Relaxed surfaces of Na2InGaGe4N8 (P1)

Miller indices refer to the conventional cell with roughly a = 5.3 Å, b = 5.5 Å, c = 13.4 Å, alpha = 90.1°, beta = 90.2°, gamma = 90.0°. A slab's termination, or an adsorbate's site, needn't be the most stable one. Unless it was free, the lattice is the bulk crystal's, which may come from another functional.

A (010) slab (4 Ga, 16 Ge, 4 In, 32 N and 8 Na atoms), relaxed in r2SCAN+rVV10 with the first 32 atoms held:
64
Lattice="5.2614 0 0 0.0365 13.4484 0 0 0 24.3717" pbc="T T F"
N 4.648 4.865 10.148
N 4.848 11.509 10.222
Ga 2.722 5.086 10.287
Ge 2.723 8.336 10.33
N 4.557 8.621 10.267
Ge 2.728 1.775 10.401
In 2.713 11.794 10.362
N 4.562 1.975 10.457
N 1.923 3.394 10.89
N 1.936 9.875 10.97
Ge 0.08 3.483 11.149
Ge 0.103 10.011 11.173
Na 5.26 0.006 11.266
Na 0.025 6.73 11.252
N 2.376 6.758 11.349
N 2.309 0.238 11.412
N 4.972 3.632 12.959
N 4.998 10.097 13.013
Na 2.639 3.439 13.089
Na 2.67 10.036 13.13
Ge 2.7 0.028 13.217
Ge 2.718 6.75 13.193
N 4.569 6.737 13.438
N 4.557 13.269 13.438
N 1.926 11.998 13.932
In 0.059 1.748 14.019
Ge 0.096 5.147 14.012
Ge 0.106 11.697 13.989
N 1.944 5.328 14.081
Ga 0.092 8.418 14.064
N 2.19 1.504 14.195
N 2.021 8.162 14.167
Na 2.567 3.444 7.071
Na 2.591 10.026 7.074
N 5.007 3.595 7.282
N 5.007 10.066 7.422
N 4.587 13.255 7.833
N 4.568 6.713 7.853
Ge 2.795 6.715 7.989
Ge 2.825 13.39 7.995
N 1.924 11.903 8.334
In 0.009 1.839 8.374
Ge 0.038 4.994 8.369
Ga 0.036 8.514 8.435
Ge 0.059 11.555 8.368
N 1.934 5.236 8.492
N 2.187 1.524 8.6
N 2.015 8.215 8.585
N 4.646 4.897 15.736
N 4.835 11.571 15.808
Ga 2.674 5.178 15.913
N 4.549 8.534 15.851
Ge 2.676 1.641 16.039
Ge 2.664 8.199 15.958
In 2.653 11.912 16.011
N 4.555 1.897 16.057
Ge 0.16 3.413 16.378
Ge 0.186 9.979 16.368
N 1.935 3.38 16.48
N 1.945 9.873 16.573
N 2.397 6.725 16.941
N 2.332 0.223 17.087
Na 5.205 6.704 17.244
Na 5.191 0.056 17.351

A (01-1) slab (6 Ga, 24 Ge, 6 In, 48 N and 12 Na atoms), relaxed in r2SCAN+rVV10 with the first 39 atoms held:
96
Lattice="5.2614 0 0 0.0373 14.5432 0 0 0 29.621" pbc="T T F"
N 1.924 3.276 11.674
Ga 2.723 5.07 11.763
Ge 0.081 3.259 11.948
Ge 2.738 13.82 12.541
Ge 0.108 11.88 12.576
N 1.927 12.181 12.638
N 4.559 13.544 12.667
Ge 2.724 8.057 13.043
N 4.558 8.346 13.093
Na 0.026 6.222 13.282
N 2.377 6.21 13.383
Na 2.64 2.478 13.725
N 4.973 2.707 13.678
In 0.059 0.56 13.939
N 2.191 0.268 14.008
N 1.937 9.236 14.222
N 4.849 11.032 14.153
In 2.714 11.242 14.392
Ge 0.104 9.284 14.461
Ge 2.719 5.499 15.084
Ge 0.097 3.705 15.23
N 4.57 5.394 15.305
N 1.945 3.846 15.362
Ge 2.765 14.397 15.736
N 4.562 0.017 15.864
Na 0.036 12.432 15.861
N 2.346 12.59 16.085
N 4.999 8.662 16.195
Na 2.67 8.561 16.279
N 2.022 6.433 16.523
Ga 0.093 6.709 16.526
N 4.648 2.806 16.681
N 1.923 1.163 16.806
Ga 2.722 2.958 16.895
Ge 0.08 1.147 17.08
Ge 0.107 9.768 17.708
Ge 2.737 11.707 17.673
N 1.927 10.068 17.77
N 4.558 11.432 17.798
N 4.555 1.277 7.509
N 1.974 14.259 7.488
Ge 2.742 1.356 7.563
Na 5.208 7.89 7.845
Ge 0.214 14.29 7.798
N 4.613 10.195 8.074
Na 2.55 4.982 8.153
N 2.232 8.284 8.35
N 4.991 5.037 8.417
Ge 2.904 9.919 8.358
N 2.164 2.481 8.843
In 0.02 3.026 8.783
N 1.967 11.335 9.03
N 4.862 13.098 8.968
Ge 0.14 11.267 9.272
In 2.746 13.266 9.302
Ge 2.693 7.553 9.985
Ge 0.069 5.8 10.057
N 1.941 5.897 10.226
N 4.55 7.5 10.172
Ge 2.753 2.017 10.6
N 4.589 2.144 10.665
Na 0.006 0.013 10.781
N 2.34 0.163 10.906
N 5.02 10.796 11.053
Na 2.677 10.635 11.223
N 2.005 8.519 11.412
Ga 0.083 8.782 11.373
N 4.649 4.908 11.571
Ge 2.718 5.954 18.196
N 4.543 6.252 18.178
Na 0.023 4.134 18.384
N 2.409 4.067 18.516
Na 2.651 0.399 18.792
N 5.016 0.583 18.853
In 0.134 12.918 19.028
N 2.283 12.724 19.174
N 4.858 8.952 19.295
N 1.927 7.115 19.383
Ge 0.071 7.18 19.577
In 2.7 9.119 19.566
Ge 2.742 3.506 20.303
Ge 0.13 1.65 20.381
N 4.596 3.285 20.489
N 1.977 1.757 20.566
Ge 2.741 11.979 20.872
N 4.62 12.283 21.017
N 4.892 6.537 21.226
Ga 0.274 4.805 21.274
N 2.38 10.299 21.295
Na 5.232 9.973 21.46
N 2.045 4.489 21.616
Ga 2.818 0.544 21.665
Na 2.613 6.698 21.755
N 4.675 0.656 21.853
Ge 0.213 13.56 21.881
N 1.993 13.44 21.985

A (010) slab (6 Ga, 24 Ge, 6 In, 48 N and 12 Na atoms), relaxed in r2SCAN+rVV10 with the first 40 atoms held:
96
Lattice="5.2614 0 0 0.0365 13.4484 0 0 0 29.9209" pbc="T T F"
Na 5.26 0.006 11.266
Na 0.025 6.73 11.252
N 2.376 6.758 11.349
N 2.309 0.238 11.412
N 4.972 3.632 12.959
N 4.998 10.097 13.013
Na 2.639 3.439 13.089
Na 2.67 10.036 13.13
Ge 2.7 0.028 13.217
Ge 2.718 6.75 13.193
N 4.569 6.737 13.438
N 4.557 13.269 13.438
N 1.926 11.998 13.932
In 0.059 1.748 14.019
Ge 0.096 5.147 14.012
Ge 0.106 11.697 13.989
N 1.944 5.328 14.081
Ga 0.092 8.418 14.064
N 2.19 1.504 14.195
N 2.021 8.162 14.167
N 4.647 4.87 15.697
Ga 2.721 5.092 15.836
N 4.557 8.627 15.816
N 4.847 11.515 15.771
Ge 2.727 1.781 15.95
Ge 2.722 8.341 15.879
In 2.712 11.799 15.911
N 4.561 1.98 16.006
N 1.922 3.399 16.439
N 1.935 9.881 16.52
Ge 0.079 3.488 16.698
Ge 0.102 10.017 16.722
Na 5.259 0.012 16.815
Na 0.024 6.736 16.801
N 2.375 6.763 16.899
N 2.308 0.243 16.962
N 4.972 3.638 18.508
Na 2.639 3.444 18.639
N 4.997 10.103 18.563
Na 2.669 10.041 18.679
Na 2.583 3.453 7.08
Na 2.602 10.025 7.106
N 5.022 3.603 7.284
N 5.015 10.067 7.453
N 4.594 13.251 7.836
N 4.576 6.718 7.868
Ge 2.805 6.718 8.046
Ge 2.836 13.377 8.042
In 0.022 1.833 8.355
Ge 0.052 5.001 8.372
Ge 0.069 11.561 8.387
N 1.936 11.892 8.391
N 1.946 5.233 8.526
Ga 0.048 8.509 8.452
N 2.196 1.523 8.607
N 2.024 8.222 8.629
N 4.657 4.881 10.15
N 4.854 11.535 10.242
Ga 2.738 5.032 10.33
N 4.56 8.607 10.292
Ge 2.741 1.789 10.407
N 4.569 1.963 10.434
Ge 2.736 8.369 10.378
In 2.718 11.735 10.43
N 1.914 3.377 10.909
N 1.915 9.867 11.016
Ge 0.063 3.478 11.138
Ge 0.08 10.018 11.174
Ge 2.699 6.754 18.745
Ge 2.678 0.036 18.776
N 4.542 13.266 18.95
N 4.556 6.726 18.957
In 0.067 1.698 19.52
Ge 0.114 5.171 19.539
Ge 0.115 11.732 19.509
N 1.93 11.995 19.496
N 1.95 5.315 19.615
Ga 0.104 8.368 19.551
N 2.203 1.53 19.743
N 2.023 8.186 19.698
N 4.659 4.905 21.263
N 4.838 11.58 21.331
N 4.555 8.533 21.351
Ga 2.689 5.178 21.453
Ge 2.672 8.21 21.491
Ge 2.691 1.653 21.585
N 4.57 1.897 21.567
In 2.661 11.911 21.573
Ge 0.174 3.413 21.883
Ge 0.189 9.98 21.86
N 1.948 3.388 22.024
N 1.944 9.877 22.109
N 2.405 6.733 22.466
N 2.347 0.234 22.632
Na 5.217 6.714 22.769
Na 5.204 0.066 22.886
